Relaxed surfaces of AlW2 (I4/mmm)

Miller indices refer to the conventional cell with roughly a = 3.1 Å, c = 9.4 Å. A slab's termination, or an adsorbate's site, needn't be the most stable one. Unless it was free, the lattice is the bulk crystal's, which may come from another functional.

A (001) slab (2 Al and 4 W atoms), relaxed in RPBE with the first 3 atoms held:
6
Lattice="3.2951 0 0 0 3.2951 0 0 0 22.0476" pbc="T T F"
W 0 0 6.238
W 1.648 1.648 7.409
Al 0 0 9
W 1.648 1.648 10.46
W 0 0 11.903
Al 1.648 1.648 13.29

A (001) slab with H added as an adsorbate (8 Al, 1 H and 16 W atoms), relaxed in RPBE with the first 12 atoms held:
25
Lattice="6.5902 0 0 0 6.5902 0 0 0 22.0476" pbc="T T F"
Al 1.648 1.648 6.177
Al 4.943 1.648 6.177
Al 1.648 4.943 6.177
Al 4.943 4.943 6.177
W 0 0 7.573
W 3.295 0 7.573
W 0 3.295 7.573
W 3.295 3.295 7.573
W 1.648 1.648 9
W 4.943 1.648 9
W 1.648 4.943 9
W 4.943 4.943 9
Al 0 3.314 10.47
Al 3.295 3.319 10.455
Al 0 6.572 10.47
Al 3.295 6.567 10.455
W 1.671 1.648 12.01
W 4.92 1.648 12.011
W 1.638 4.943 12.087
W 4.952 4.943 12.087
W 3.295 3.319 13.227
W 3.295 6.567 13.227
W 0.001 0.113 13.285
W 0.001 3.182 13.285
H 6.589 1.648 14.485

A (001) slab with H added as an adsorbate (8 Al, 1 H and 16 W atoms), relaxed in RPBE with the first 12 atoms held:
25
Lattice="6.5902 0 0 0 6.5902 0 0 0 22.0476" pbc="T T F"
Al 1.648 1.648 6.177
Al 4.943 1.648 6.177
Al 1.648 4.943 6.177
Al 4.943 4.943 6.177
W 0 0 7.573
W 3.295 0 7.573
W 0 3.295 7.573
W 3.295 3.295 7.573
W 1.648 1.648 9
W 4.943 1.648 9
W 1.648 4.943 9
W 4.943 4.943 9
Al 0 0 10.465
Al 3.295 0 10.471
Al 0 3.295 10.471
Al 3.295 3.295 10.467
W 1.643 1.643 12.084
W 4.947 1.643 12.084
W 1.643 4.947 12.084
W 4.947 4.947 12.084
W 3.295 0 13.246
W 0 3.295 13.246
W 3.295 3.295 13.228
W 0 0 13.334
H 0 0 15.104
